Relaxed crystal structures

La2ZnNiS6 (P4/mnc), relaxed in r2SCAN+rVV10:
{"group": "P4/mnc", "cell": {"a": 6.308, "c": 9.922}, "sites": [["La", "4d", 0, 0.5, 0.25], ["Zn", "2a", 0, 0, 0], ["Ni", "2b", 0, 0, 0.5], ["S", "4e", 0, 0, 0.2678], ["S", "8h", 0.1868, 0.3223, 0]]}

La2ZnNiS6 (Pmc21), relaxed in r2SCAN+rVV10:
{"group": "Pmc2_1", "cell": {"a": 3.815, "b": 13.339, "c": 7.632}, "sites": [["Ni", "2a", 0, 0.8102, 0.16], ["Zn", "2b", 0.5, 0.6878, 0.8386], ["La", "2a", 0, 0.5833, 0.3891], ["La", "2b", 0.5, 0.9206, 0.5987], ["S", "2a", 0, 0.9608, 0.3069], ["S", "2b", 0.5, 0.535, 0.6778], ["S", "2a", 0, 0.2414, 0.1399], ["S", "2b", 0.5, 0.2384, 0.8279], ["S", "2a", 0, 0.6583, 0.0283], ["S", "2b", 0.5, 0.86, 0.9997]]}

La2ZnNiS6 (P1), relaxed in r2SCAN+rVV10:
{"group": "P1", "cell": {"a": 5.784, "b": 5.592, "c": 50.691, "alpha": 90.48, "beta": 90.38, "gamma": 89.73}, "sites": [["La", "1a", 0, 0, 0], ["La", "1a", 0.4985, 0.4917, -0.0121], ["S", "1a", -0.0132, 0.5065, 0.0117], ["S", "1a", 0.5045, 0, 0.0089], ["S", "1a", 0.0081, 0.008, 0.0573], ["S", "1a", 0.4913, 0.5056, 0.0526], ["La", "1a", -0.0149, 0.5085, 0.0688], ["La", "1a", 0.5028, 0.0082, 0.0691], ["S", "1a", 0.2561, 0.3317, 0.1148], ["S", "1a", 0.2565, 0.69, 0.1148], ["S", "1a", 0.7545, 0.2562, 0.1148], ["S", "1a", 0.7534, 0.7668, 0.1147], ["La", "1a", 0.0099, 0.0141, 0.1598], ["La", "1a", 0.5236, 0.5144, 0.1613], ["S", "1a", 0.0172, 0.5154, 0.175], ["S", "1a", 0.5074, 0.0154, 0.1742], ["S", "1a", 0.0125, 0.0187, 0.2182], ["S", "1a", 0.5167, 0.5188, 0.2191], ["La", "1a", 0.0157, 0.5199, 0.2342], ["La", "1a", 0.5149, 0.0199, 0.2342], ["S", "1a", 0.2679, 0.2729, 0.2786], ["S", "1a", 0.2679, 0.7737, 0.2785], ["S", "1a", 0.7681, 0.2728, 0.2785], ["S", "1a", 0.7681, 0.7738, 0.2786], ["La", "1a", 0.0206, 0.0267, 0.3236], ["La", "1a", 0.5207, 0.5267, 0.3235], ["S", "1a", 0.0216, 0.5279, 0.3384], ["S", "1a", 0.5215, 0.0279, 0.3384], ["S", "1a", 0.0241, 0.0312, 0.3825], ["S", "1a", 0.5241, 0.5312, 0.3824], ["La", "1a", 0.025, 0.5324, 0.3973], ["La", "1a", 0.525, 0.0324, 0.3973], ["S", "1a", 0.2776, 0.2858, 0.4423], ["S", "1a", 0.2776, 0.7858, 0.4423], ["S", "1a", 0.7776, 0.2858, 0.4423], ["S", "1a", 0.7776, 0.7858, 0.4423], ["La", "1a", 0.0302, 0.0392, 0.4872], ["La", "1a", 0.5302, 0.5392, 0.4872], ["S", "1a", 0.0311, 0.5404, 0.5022], ["S", "1a", 0.5311, 0.0404, 0.5022], ["S", "1a", 0.0337, 0.0437, 0.5464], ["S", "1a", 0.5337, 0.5437, 0.5464], ["La", "1a", 0.0345, 0.5448, 0.5608], ["La", "1a", 0.5345, 0.0448, 0.5608], ["S", "1a", 0.2874, 0.298, 0.6024], ["S", "1a", 0.7864, 0.7981, 0.6024], ["Zn", "1a", 0.0383, 0.0499, 0.6265], ["Zn", "1a", 0.5383, 0.5499, 0.6267], ["S", "1a", 0.7911, 0.302, 0.6515], ["S", "1a", 0.2884, 0.8015, 0.6515], ["Zn", "1a", 0.0412, 0.5536, 0.6758], ["Zn", "1a", 0.5411, 0.0536, 0.6753], ["S", "1a", 0.2971, 0.3058, 0.7002], ["S", "1a", 0.7881, 0.8052, 0.7002], ["Zn", "1a", 0.044, 0.0573, 0.7235], ["Zn", "1a", 0.5441, 0.5574, 0.7253], ["S", "1a", 0.8123, 0.313, 0.7491], ["S", "1a", 0.2783, 0.8051, 0.7491], ["Zn", "1a", 0.0475, 0.5601, 0.7781], ["Zn", "1a", 0.5456, 0.0608, 0.7688], ["S", "1a", 0.3633, 0.3321, 0.7968], ["S", "1a", 0.7362, 0.7976, 0.7969], ["Ni", "1a", 0.5552, 0.0679, 0.8288], ["Ni", "1a", 0.5527, 0.5686, 0.8274], ["S", "1a", 0.8803, 0.3204, 0.8272], ["S", "1a", 0.2257, 0.8195, 0.8273], ["Ni", "1a", 0.0613, 0.0752, 0.8584], ["Ni", "1a", 0.0535, 0.5729, 0.8589], ["S", "1a", 0.3947, 0.3316, 0.8614], ["S", "1a", 0.7215, 0.8211, 0.8617], ["Ni", "1a", 0.5632, 0.0705, 0.8961], ["Ni", "1a", 0.5594, 0.5766, 0.8961], ["S", "1a", 0.8934, 0.3283, 0.8933], ["S", "1a", 0.2239, 0.8313, 0.8929], ["Ni", "1a", 0.0553, 0.0595, 0.9257], ["Ni", "1a", 0.0582, 0.5595, 0.9266], ["S", "1a", 0.3913, 0.3212, 0.928], ["S", "1a", 0.737, 0.8138, 0.9289], ["S", "1a", 0.9074, 0.2998, 0.9572], ["S", "1a", 0.2345, 0.8007, 0.9559]]}

LaS2 (P4/nmm), no spin, relaxed in r2SCAN+rVV10:
{"group": "P4/nmm", "origin": 2, "cell": {"a": 4.038, "c": 8.276}, "sites": [["La", "2c", 0.25, 0.25, 0.2754], ["S", "2c", 0.25, 0.25, 0.6352], ["S", "2a", 0.75, 0.25, 0]]}

La2ZnNiS6 (Pc), relaxed in r2SCAN+rVV10:
{"group": "Pc", "cell": {"a": 52.673, "b": 4.059, "c": 7.997, "beta": 93.68}, "sites": [["La", "2a", 0, 0.5231, 0], ["S", "2a", 0.0159, 0.0067, 0.2525], ["S", "2a", 0.0571, 0.5078, 0.0199], ["La", "2a", 0.072, 0.0328, 0.2727], ["S", "2a", 0.1157, 0.0938, 0.0301], ["S", "2a", 0.1151, 0.593, 0.316], ["La", "2a", 0.1588, 0.532, 0.0729], ["S", "2a", 0.1733, 0.0085, 0.3252], ["S", "2a", 0.2154, 0.5085, 0.0935], ["La", "2a", 0.2297, 0.0319, 0.3458], ["S", "2a", 0.2735, 0.0933, 0.1026], ["S", "2a", 0.2729, 0.5934, 0.3886], ["La", "2a", 0.3167, 0.5319, 0.1454], ["S", "2a", 0.3311, 0.0085, 0.3978], ["S", "2a", 0.3732, 0.5085, 0.166], ["La", "2a", 0.3876, 0.0319, 0.4184], ["S", "2a", 0.4313, 0.0934, 0.1752], ["S", "2a", 0.4307, 0.5932, 0.4611], ["La", "2a", 0.4745, 0.5308, 0.2178], ["S", "2a", 0.4888, 0.0069, 0.4706], ["S", "2a", 0.5312, 0.5016, 0.2389], ["La", "2a", 0.5453, 0.0012, 0.4947], ["S", "2a", 0.585, 0.5007, 0.5117], ["Zn", "2a", 0.6088, 0.5, 0.2717], ["S", "2a", 0.6322, -0.0001, 0.2816], ["Zn", "2a", 0.6559, -0.0005, 0.5416], ["S", "2a", 0.6791, 0.4994, 0.5515], ["Zn", "2a", 0.7028, 0.5014, 0.3116], ["S", "2a", 0.726, 0.0016, 0.3209], ["Zn", "2a", 0.7503, 1.0114, 0.5801], ["S", "2a", 0.7718, 0.5115, 0.5987], ["Ni", "2a", 0.812, 0.4428, 0.6152], ["S", "2a", 0.8152, 0.736, 0.3816], ["S", "2a", 0.8501, 1.2357, 0.622], ["Ni", "2a", 0.8529, 0.0497, 0.8832], ["S", "2a", 0.8857, 0.7301, 0.8474], ["Ni", "2a", 0.8831, 0.4476, 0.0848], ["S", "2a", 0.9203, 1.2145, 0.0928], ["Ni", "2a", 0.9239, 0.0601, 0.3625], ["S", "2a", 0.9636, 0.9556, 0.3845]]}

La2ZnNiS6 (Pc), relaxed in r2SCAN+rVV10:
{"group": "Pc", "cell": {"a": 51.424, "b": 8.071, "c": 8.087, "beta": 91.97}, "sites": [["La", "2a", 0, 0.2364, 0], ["La", "2a", 0, 0.2646, 0.4997], ["La", "2a", 0.0722, 0.0167, 0.2729], ["La", "2a", 0.0723, 0.4834, 0.7729], ["La", "2a", 0.1611, 0.2332, 0.0299], ["La", "2a", 0.1611, 0.2668, 0.53], ["La", "2a", 0.2335, 0.0166, 0.303], ["La", "2a", 0.2335, 0.4834, 0.803], ["La", "2a", 0.3223, 0.2332, 0.0601], ["La", "2a", 0.3223, 0.2668, 0.5601], ["La", "2a", 0.3947, 0.0165, 0.3332], ["La", "2a", 0.3947, 0.4835, 0.8332], ["La", "2a", 0.4836, 0.2339, 0.0904], ["La", "2a", 0.4836, 0.2661, 0.5904], ["La", "2a", 0.5558, 0.0003, 0.3595], ["La", "2a", 0.5558, 0.4997, 0.8594], ["Zn", "2a", 0.6205, 0.2499, 0.1237], ["Zn", "2a", 0.6205, 0.2505, 0.6237], ["Zn", "2a", 0.6683, 0, 0.3841], ["Zn", "2a", 0.6685, 0.5, 0.3843], ["Zn", "2a", 0.716, 0.2488, 0.1447], ["Zn", "2a", 0.7164, 0.2489, 0.6446], ["Zn", "2a", 0.7636, 0.5, 0.4043], ["Zn", "2a", 0.7646, 0.0004, 0.9063], ["Ni", "2a", 0.8054, 0.2548, 0.1646], ["Ni", "2a", 0.8123, 0.2555, 0.6627], ["Ni", "2a", 0.8445, 0.0035, 0.4142], ["Ni", "2a", 0.8537, 0.4933, 0.925], ["Ni", "2a", 0.8857, 0.2459, 0.1793], ["Ni", "2a", 0.889, 0.2364, 0.6811], ["Ni", "2a", 0.9214, 0.479, 0.3675], ["Ni", "2a", 0.9235, 0.018, 0.8681], ["S", "2a", 0.0147, 0.0047, 0.2574], ["S", "2a", 0.0146, 0.4957, 0.7565], ["S", "2a", 0.0577, 0.2457, 0.0159], ["S", "2a", 0.0578, 0.2545, 0.516], ["S", "2a", 0.1171, 0.0473, 0.5449], ["S", "2a", 0.1165, 0.2025, 0.7581], ["S", "2a", 0.1165, 0.2975, 0.258], ["S", "2a", 0.1171, 0.4527, 0.0449], ["S", "2a", 0.1759, 0.0046, 0.287], ["S", "2a", 0.1759, 0.4954, 0.787], ["S", "2a", 0.2189, 0.2455, 0.046], ["S", "2a", 0.2189, 0.2545, 0.546], ["S", "2a", 0.2783, 0.0473, 0.5751], ["S", "2a", 0.2778, 0.2025, 0.7882], ["S", "2a", 0.2778, 0.2975, 0.2882], ["S", "2a", 0.2783, 0.4527, 0.0751], ["S", "2a", 0.3371, 0.0046, 0.3172], ["S", "2a", 0.3371, 0.4954, 0.8172], ["S", "2a", 0.3801, 0.2454, 0.0761], ["S", "2a", 0.3801, 0.2546, 0.5762], ["S", "2a", 0.4395, 0.0473, 0.6052], ["S", "2a", 0.439, 0.2026, 0.8184], ["S", "2a", 0.439, 0.2974, 0.3184], ["S", "2a", 0.4395, 0.4527, 0.1052], ["S", "2a", 0.4982, 0.0039, 0.347], ["S", "2a", 0.4982, 0.4961, 0.847], ["S", "2a", 0.5416, 0.2493, 0.1061], ["S", "2a", 0.5416, 0.2506, 0.6061], ["S", "2a", 0.5966, 0.0004, 0.6184], ["S", "2a", 0.5965, 0.4997, 0.1184], ["S", "2a", 0.6446, 0.2504, 0.3789], ["S", "2a", 0.6446, 0.2504, 0.8791], ["S", "2a", 0.6922, 0.0006, 0.6393], ["S", "2a", 0.6926, 0.4994, 0.6396], ["S", "2a", 0.7402, 0.2479, 0.3984], ["S", "2a", 0.7401, 0.2482, 0.9014], ["S", "2a", 0.787, 0.4895, 0.6591], ["S", "2a", 0.7888, 0.0102, 0.6619], ["S", "2a", 0.8285, 0.2601, 0.9297], ["S", "2a", 0.8291, 0.2687, 0.407], ["S", "2a", 0.868, 0.0013, 0.6721], ["S", "2a", 0.8727, 0.4912, 0.6813], ["S", "2a", 0.902, 0.2285, 0.4294], ["S", "2a", 0.9021, 0.2534, 0.9366], ["S", "2a", 0.9519, 0.3223, 0.2254], ["S", "2a", 0.9528, 0.1819, 0.7275], ["S", "2a", 0.9575, 0.4687, 0.0186], ["S", "2a", 0.9585, 0.0313, 0.5242]]}

La2ZnNiS6 (Pc), relaxed in r2SCAN+rVV10:
{"group": "Pc", "cell": {"a": 50.019, "b": 4.039, "c": 8.192, "beta": 88.09}, "sites": [["La", "2a", 0, 0.5167, 0], ["S", "2a", 0.0134, -0.0025, 0.2472], ["S", "2a", 0.0584, 0.5095, 0.988], ["La", "2a", 0.0731, -0.0349, 0.2389], ["S", "2a", 0.1188, 0.0972, 0.9934], ["S", "2a", 0.1182, 0.4037, 0.2054], ["La", "2a", 0.1644, 0.5355, 0.9597], ["S", "2a", 0.1789, -0.0105, 0.2111], ["S", "2a", 0.2232, 0.5107, 0.9516], ["La", "2a", 0.2382, -0.0367, 0.203], ["S", "2a", 0.2839, 0.0974, 0.9569], ["S", "2a", 0.2833, 0.4035, 0.1689], ["La", "2a", 0.3294, 0.5358, 0.9229], ["S", "2a", 0.344, -0.0106, 0.1743], ["S", "2a", 0.3883, 0.5108, 0.9148], ["La", "2a", 0.4032, -0.0367, 0.1662], ["S", "2a", 0.4489, 0.0974, 0.9199], ["S", "2a", 0.4484, 0.4035, 0.1319], ["La", "2a", 0.4944, 0.536, 0.8858], ["S", "2a", 0.5091, -0.0092, 0.1368], ["S", "2a", 0.5532, 0.512, 0.8774], ["La", "2a", 0.5682, -0.0103, 0.1266], ["S", "2a", 0.6119, 0.1665, 0.8798], ["S", "2a", 0.6137, 0.467, 0.0941], ["Zn", "2a", 0.6482, 0.9121, 0.9797], ["S", "2a", 0.6738, 0.0122, 0.2076], ["Zn", "2a", 0.6988, 0.5105, 0.1959], ["S", "2a", 0.7225, 0.5045, 0.9413], ["Zn", "2a", 0.7472, 0.0034, 0.9368], ["S", "2a", 0.7711, 0.0001, 0.1819], ["Zn", "2a", 0.7958, 0.5003, 0.1674], ["S", "2a", 0.8196, 0.5077, 0.917], ["Ni", "2a", 0.8405, 0.0087, 0.9061], ["S", "2a", 0.8596, 0.0098, 0.1503], ["Ni", "2a", 0.8599, 0.5132, 0.0293], ["S", "2a", 0.8992, 0.472, 0.9001], ["Ni", "2a", 0.8996, 0.2727, 0.1494], ["Ni", "2a", 0.9198, 0.9775, 0.8794], ["S", "2a", 0.9446, 0.3184, 0.199], ["S", "2a", 0.9576, 0.0445, -0.0005]]}

La2ZnNiS6 (P21/c), relaxed in r2SCAN+rVV10:
{"group": "P2_1/c", "cell": {"a": 8.345, "b": 12.905, "c": 7.557, "beta": 93.75}, "sites": [["Ni", "4e", 0.1328, 0.0499, 0.1494], ["Zn", "4e", 0.5426, 0.0585, 0.1588], ["La", "4e", 0.1289, 0.8154, 0.4023], ["La", "4e", 0.625, 0.8289, 0.4217], ["S", "4e", 0.1399, 0.2056, 0.2826], ["S", "4e", 0.6208, 0.2098, 0.2991], ["S", "4e", 0.0887, 0.8967, 0.0216], ["S", "4e", 0.6636, 0.9066, 0.0617], ["S", "4e", 0.9342, -0.0033, 0.3785], ["S", "4e", 0.3506, -0.012, 0.3449]]}

La2ZnNiS6 (P21/c), relaxed in r2SCAN+rVV10:
{"group": "P2_1/c", "cell": {"a": 8.062, "b": 13.497, "c": 7.446, "beta": 92}, "sites": [["Ni", "4e", 0.0958, 0.0589, 0.1355], ["Zn", "4e", 0.5951, 0.072, 0.1113], ["La", "4e", 0.1527, 0.8182, 0.4135], ["La", "4e", 0.6565, 0.819, 0.4139], ["S", "4e", 0.1005, 0.2071, 0.294], ["S", "4e", 0.6006, 0.2129, 0.2998], ["S", "4e", 0.1466, 0.8966, 0.0383], ["S", "4e", 0.6668, 0.8975, 0.0422], ["S", "4e", 0.9307, -0.0104, 0.3787], ["S", "4e", 0.4257, 0.9882, 0.3829]]}

La2ZnNiS6 (P-1), relaxed in r2SCAN+rVV10:
{"group": "P-1", "cell": {"a": 4.033, "b": 13.499, "c": 7.449, "alpha": 89.45, "beta": 91.89, "gamma": 89.82}, "sites": [["Ni", "2i", 0.1948, 0.0596, 0.1341], ["S", "2i", 0.2026, 0.207, 0.2962], ["S", "2i", 0.3078, 0.8995, 0.0313], ["S", "2i", 0.8604, 0.9908, 0.3784], ["La", "2i", 0.3106, 0.8198, 0.412], ["La", "2i", 0.6926, 0.3169, 0.0859], ["S", "2i", 0.2005, 0.2862, 0.8], ["Zn", "2i", 0.8108, 0.571, 0.3831], ["S", "2i", 0.6831, 0.3949, 0.4534], ["S", "2i", 0.1456, 0.4872, 0.1172]]}

La2ZnNiS6 (Pc), relaxed in r2SCAN+rVV10:
{"group": "Pc", "cell": {"a": 52.143, "b": 8.068, "c": 8.067, "beta": 91.68}, "sites": [["La", "2a", 0, 0.2364, 0.5], ["La", "2a", 0, 0.2636, 1], ["La", "2a", 0.0714, 0.0164, 0.7707], ["La", "2a", 0.0714, 0.4836, 0.2707], ["La", "2a", 0.159, 0.2335, 0.5248], ["La", "2a", 0.159, 0.2665, 0.0248], ["La", "2a", 0.2304, 0.0164, 0.7954], ["La", "2a", 0.2305, 0.4836, 0.2954], ["La", "2a", 0.3181, 0.2335, 0.5496], ["La", "2a", 0.3181, 0.2665, 0.0496], ["La", "2a", 0.3896, 0.0163, 0.8201], ["La", "2a", 0.3896, 0.4837, 0.3202], ["La", "2a", 0.4772, 0.2341, 0.5744], ["La", "2a", 0.4773, 0.2658, 0.0745], ["La", "2a", 0.5486, 0.0003, 0.8412], ["La", "2a", 0.5486, 0.4997, 0.3412], ["Zn", "2a", 0.6529, 0, 0.3609], ["Zn", "2a", 0.6529, 0.5, 0.3609], ["Zn", "2a", 0.7413, 0, 0.3777], ["Zn", "2a", 0.7413, 0.5, 0.3777], ["Zn", "2a", 0.8299, 0.0005, 0.8944], ["Zn", "2a", 0.8299, 0.4995, 0.3944], ["Zn", "2a", 0.8775, 0.2489, 0.1542], ["Zn", "2a", 0.877, 0.2511, 0.6541], ["Ni", "2a", 0.6054, 0.2503, 0.1019], ["Ni", "2a", 0.6122, 0.2497, 0.6032], ["Ni", "2a", 0.6935, 0.25, 0.1186], ["Ni", "2a", 0.7007, 0.25, 0.62], ["Ni", "2a", 0.7825, 0.2499, 0.6355], ["Ni", "2a", 0.789, 0.2501, 0.1367], ["Ni", "2a", 0.9238, 0.0189, 0.3703], ["Ni", "2a", 0.9238, 0.4812, 0.8703], ["S", "2a", 0.0145, 0.0044, 0.7567], ["S", "2a", 0.0145, 0.4955, 0.2567], ["S", "2a", 0.0569, 0.2457, 0.5142], ["S", "2a", 0.057, 0.2543, 0.0142], ["S", "2a", 0.115, 0.2027, 0.2544], ["S", "2a", 0.115, 0.2973, 0.7545], ["S", "2a", 0.1155, 0.0471, 0.041], ["S", "2a", 0.1155, 0.4529, 0.541], ["S", "2a", 0.1736, 0.0044, 0.7813], ["S", "2a", 0.1736, 0.4956, 0.2813], ["S", "2a", 0.216, 0.2456, 0.5389], ["S", "2a", 0.216, 0.2544, 0.0389], ["S", "2a", 0.2741, 0.2027, 0.2793], ["S", "2a", 0.2741, 0.2972, 0.7792], ["S", "2a", 0.2746, 0.0471, 0.0658], ["S", "2a", 0.2746, 0.4529, 0.5658], ["S", "2a", 0.3327, 0.0044, 0.8061], ["S", "2a", 0.3327, 0.4955, 0.3061], ["S", "2a", 0.3751, 0.2455, 0.5637], ["S", "2a", 0.3751, 0.2544, 0.0637], ["S", "2a", 0.4332, 0.203, 0.3039], ["S", "2a", 0.4332, 0.2972, 0.8041], ["S", "2a", 0.4337, 0.0474, 0.0904], ["S", "2a", 0.4337, 0.4531, 0.5907], ["S", "2a", 0.4917, 0.0038, 0.8306], ["S", "2a", 0.4917, 0.4963, 0.3304], ["S", "2a", 0.5341, 0.2494, 0.5882], ["S", "2a", 0.535, 0.2506, 0.0884], ["S", "2a", 0.5886, 0.0091, 0.5987], ["S", "2a", 0.5886, 0.4902, 0.5988], ["S", "2a", 0.6295, 0.25, 0.3443], ["S", "2a", 0.6295, 0.25, 0.8687], ["S", "2a", 0.6765, 0.0123, 0.6154], ["S", "2a", 0.6765, 0.4877, 0.6154], ["S", "2a", 0.7177, 0.25, 0.3632], ["S", "2a", 0.7177, 0.25, 0.8833], ["S", "2a", 0.7651, 0.0093, 0.1322], ["S", "2a", 0.7651, 0.4909, 0.1322], ["S", "2a", 0.8064, 0.2496, 0.4003], ["S", "2a", 0.8064, 0.2504, 0.8798], ["S", "2a", 0.8537, 0.0005, 0.1489], ["S", "2a", 0.8536, 0.4974, 0.1488], ["S", "2a", 0.9009, 0.2366, 0.9085], ["S", "2a", 0.901, 0.2635, 0.4098], ["S", "2a", 0.9532, 0.1813, 0.2304], ["S", "2a", 0.9533, 0.3189, 0.7303], ["S", "2a", 0.9585, 0.0308, 0.0255], ["S", "2a", 0.9585, 0.4695, 0.5255]]}

LaZnS3 (P21/c), no spin, relaxed in r2SCAN+rVV10:
{"group": "P2_1/c", "cell": {"a": 4.124, "b": 13.176, "c": 7.792, "beta": 94.57}, "sites": [["La", "4e", 0.1871, 0.179, 0.0539], ["Zn", "4e", 0.2788, 0.5781, 0.9281], ["S", "4e", 0.1915, 0.1, 0.4142], ["S", "4e", 0.2959, 0.7091, 0.7373], ["S", "4e", 0.341, 0.5184, 0.3919]]}

La2ZnNiS6 (P-1), relaxed in r2SCAN+rVV10:
{"group": "P-1", "cell": {"a": 4.056, "b": 15.333, "c": 15.127, "alpha": 60.58, "beta": 93.08, "gamma": 91.56}, "sites": [["Ni", "2i", 0.1876, 0.0615, 0.0302], ["S", "2i", 0.1964, 0.2133, 0.031], ["S", "2i", 0.321, 0.8959, 0.0723], ["S", "2i", 0.8731, 0.992, 0.1833], ["La", "2i", 0.3164, 0.8228, 0.2961], ["Zn", "2i", 0.2208, 0.077, 0.5046], ["S", "2i", 0.2078, 0.2048, 0.5413], ["S", "2i", 0.2992, 0.901, 0.5881], ["S", "2i", 0.8279, 0.982, 0.714], ["La", "2i", 0.3027, 0.8157, 0.8118], ["Ni", "2i", 0.8092, 0.5616, 0.9068], ["S", "2i", 0.7903, 0.7123, 0.755], ["S", "2i", 0.6832, 0.3984, 0.0302], ["S", "2i", 0.1237, 0.4947, 0.8202], ["La", "2i", 0.6803, 0.3233, 0.8786], ["Zn", "2i", 0.7809, 0.5766, 0.4186], ["S", "2i", 0.804, 0.7063, 0.2544], ["S", "2i", 0.6994, 0.399, 0.513], ["S", "2i", 0.1755, 0.4793, 0.3085], ["La", "2i", 0.7021, 0.3149, 0.3745]]}

La2ZnNiS6 (P21/c), relaxed in r2SCAN+rVV10:
{"group": "P2_1/c", "cell": {"a": 8.203, "b": 13.234, "c": 7.497, "beta": 90.55}, "sites": [["Ni", "4e", 0.1199, 0.0516, 0.1593], ["Zn", "4e", 0.6628, 0.065, 0.084], ["La", "4e", 0.0843, 0.8216, 0.4358], ["La", "4e", 0.5851, 0.8132, 0.434], ["S", "4e", 0.1527, 0.2056, 0.2716], ["S", "4e", 0.6655, 0.2064, 0.282], ["S", "4e", 0.0727, 0.9029, 0.0398], ["S", "4e", 0.5763, 0.8942, 0.0782], ["S", "4e", 0.8246, 0.9786, 0.3948], ["S", "4e", 0.3012, 0.995, 0.3649]]}

La2ZnNiS6 (P21), relaxed in r2SCAN+rVV10:
{"group": "P2_1", "cell": {"a": 4.045, "b": 13.48, "c": 7.463, "beta": 92.14}, "sites": [["Ni", "2a", 0.1958, 0.055, 0.883], ["S", "2a", 0.2032, 0.203, 0.0422], ["S", "2a", 0.3159, 0.8886, 0.7992], ["S", "2a", 0.8698, 0.9854, 0.1249], ["La", "2a", 0.3082, 0.8101, 0.1662], ["Zn", "2a", 0.8101, 0.9245, 0.6387], ["S", "2a", 0.7987, 0.7835, 0.4533], ["S", "2a", 0.6881, 0.0947, 0.7136], ["S", "2a", 0.1578, 0.008, 0.3621], ["La", "2a", 0.6926, 0.1738, 0.3339]]}

La2ZnNiS6 (P1), relaxed in r2SCAN+rVV10:
{"group": "P1", "cell": {"a": 4.046, "b": 8.007, "c": 51.708, "alpha": 88.51, "beta": 88.87, "gamma": 89.99}, "sites": [["La", "1a", 0, 0, 0], ["La", "1a", 0.0022, 0.5, 1], ["La", "1a", 0.0102, 0.0365, 0.8394], ["La", "1a", 0.0509, 0.0694, 0.6788], ["La", "1a", 0.0733, 0.5366, 0.8394], ["La", "1a", 0.0926, 0.1027, 0.5181], ["La", "1a", 0.114, 0.5694, 0.6788], ["La", "1a", 0.1549, 0.602, 0.5181], ["La", "1a", 0.4885, 0.2591, 0.9279], ["La", "1a", 0.5281, 0.2918, 0.7672], ["La", "1a", 0.5503, 0.7591, 0.9279], ["La", "1a", 0.5688, 0.3247, 0.6066], ["La", "1a", 0.592, 0.7918, 0.7672], ["La", "1a", 0.6211, 0.3578, 0.446], ["La", "1a", 0.6327, 0.8247, 0.6066], ["La", "1a", 0.6597, 0.8577, 0.4464], ["Zn", "1a", 0.4604, 0.7237, 0.1604], ["Zn", "1a", 0.4605, 0.2223, 0.1603], ["Zn", "1a", 0.4847, 0.2392, 0.0646], ["Zn", "1a", 0.4848, 0.7389, 0.0646], ["Zn", "1a", 0.9482, 0.9651, 0.2085], ["Zn", "1a", 0.949, 0.4649, 0.2079], ["Zn", "1a", 0.9725, 0.481, 0.1126], ["Zn", "1a", 0.9727, 0.981, 0.1124], ["Ni", "1a", 0.1319, 0.4341, 0.3555], ["Ni", "1a", 0.4332, 0.7049, 0.3332], ["Ni", "1a", 0.4356, 0.2107, 0.2545], ["Ni", "1a", 0.4383, 0.7037, 0.2543], ["Ni", "1a", 0.4586, 0.1777, 0.333], ["Ni", "1a", 0.8235, 0.9478, 0.3725], ["Ni", "1a", 0.9042, 0.4513, 0.2969], ["Ni", "1a", 0.9434, 0.9518, 0.2897], ["S", "1a", 0.0088, 0.0098, 0.9426], ["S", "1a", 0.0187, 0.3564, 0.5627], ["S", "1a", 0.0225, 0.5098, 0.9426], ["S", "1a", 0.0446, 0.4203, 0.3989], ["S", "1a", 0.0479, 0.0429, 0.782], ["S", "1a", 0.0647, 0.5429, 0.782], ["S", "1a", 0.0885, 0.0758, 0.6214], ["S", "1a", 0.1054, 0.5758, 0.6214], ["S", "1a", 0.1237, 0.7908, 0.884], ["S", "1a", 0.129, 0.1104, 0.4604], ["S", "1a", 0.1447, 0.6072, 0.461], ["S", "1a", 0.1643, 0.8236, 0.7234], ["S", "1a", 0.2049, 0.8566, 0.5627], ["S", "1a", 0.2189, 0.8928, 0.4018], ["S", "1a", 0.3913, 0.445, 0.3166], ["S", "1a", 0.4372, 0.0049, 0.8835], ["S", "1a", 0.4419, 0.9613, 0.2324], ["S", "1a", 0.443, 0.4607, 0.2314], ["S", "1a", 0.4449, 0.9447, 0.3117], ["S", "1a", 0.4665, 0.4771, 0.1365], ["S", "1a", 0.4667, 0.977, 0.1362], ["S", "1a", 0.4777, 0.0377, 0.7228], ["S", "1a", 0.4903, 0.9931, 0.0405], ["S", "1a", 0.4914, 0.4931, 0.0405], ["S", "1a", 0.5031, 0.2522, 0.9857], ["S", "1a", 0.5063, 0.7523, 0.9857], ["S", "1a", 0.5183, 0.0707, 0.5622], ["S", "1a", 0.5287, 0.1027, 0.4013], ["S", "1a", 0.5371, 0.2854, 0.8248], ["S", "1a", 0.5538, 0.7854, 0.8248], ["S", "1a", 0.5778, 0.3183, 0.6642], ["S", "1a", 0.5944, 0.8183, 0.6642], ["S", "1a", 0.6194, 0.3509, 0.5036], ["S", "1a", 0.624, 0.5049, 0.8835], ["S", "1a", 0.6347, 0.8518, 0.5036], ["S", "1a", 0.6649, 0.5377, 0.7228], ["S", "1a", 0.7055, 0.5705, 0.5622], ["S", "1a", 0.7096, 0.6062, 0.4043], ["S", "1a", 0.9311, 0.2155, 0.2733], ["S", "1a", 0.9323, 0.7052, 0.3483], ["S", "1a", 0.9339, 0.6935, 0.2731], ["S", "1a", 0.9373, 0.2908, 0.884], ["S", "1a", 0.9544, 0.7202, 0.1842], ["S", "1a", 0.9545, 0.2178, 0.1841], ["S", "1a", 0.9612, 0.1742, 0.3479], ["S", "1a", 0.978, 0.3236, 0.7234], ["S", "1a", 0.9786, 0.2353, 0.0886], ["S", "1a", 0.9787, 0.7348, 0.0885]]}

La2ZnNiS6 (P212121), relaxed in r2SCAN+rVV10:
{"group": "P2_12_12_1", "cell": {"a": 4.048, "b": 11.994, "c": 17.091}, "sites": [["La", "4a", 0.0022, 0.2072, 0.1772], ["La", "4a", 0.0246, 0.3668, 0.3899], ["Zn", "4a", 0.0173, 0.9687, 0.8249], ["Ni", "4a", 0.1643, 0.8679, 0.515], ["S", "4a", 0.0067, 0.7094, 0.5691], ["S", "4a", 0.0005, 0.9536, 0.6216], ["S", "4a", 0.0084, 0.2732, 0.6966], ["S", "4a", 0.02, 0.4583, 0.2236], ["S", "4a", 0.0466, 0.157, 0.4841], ["S", "4a", 0.1478, 0.9802, 0.9626]]}
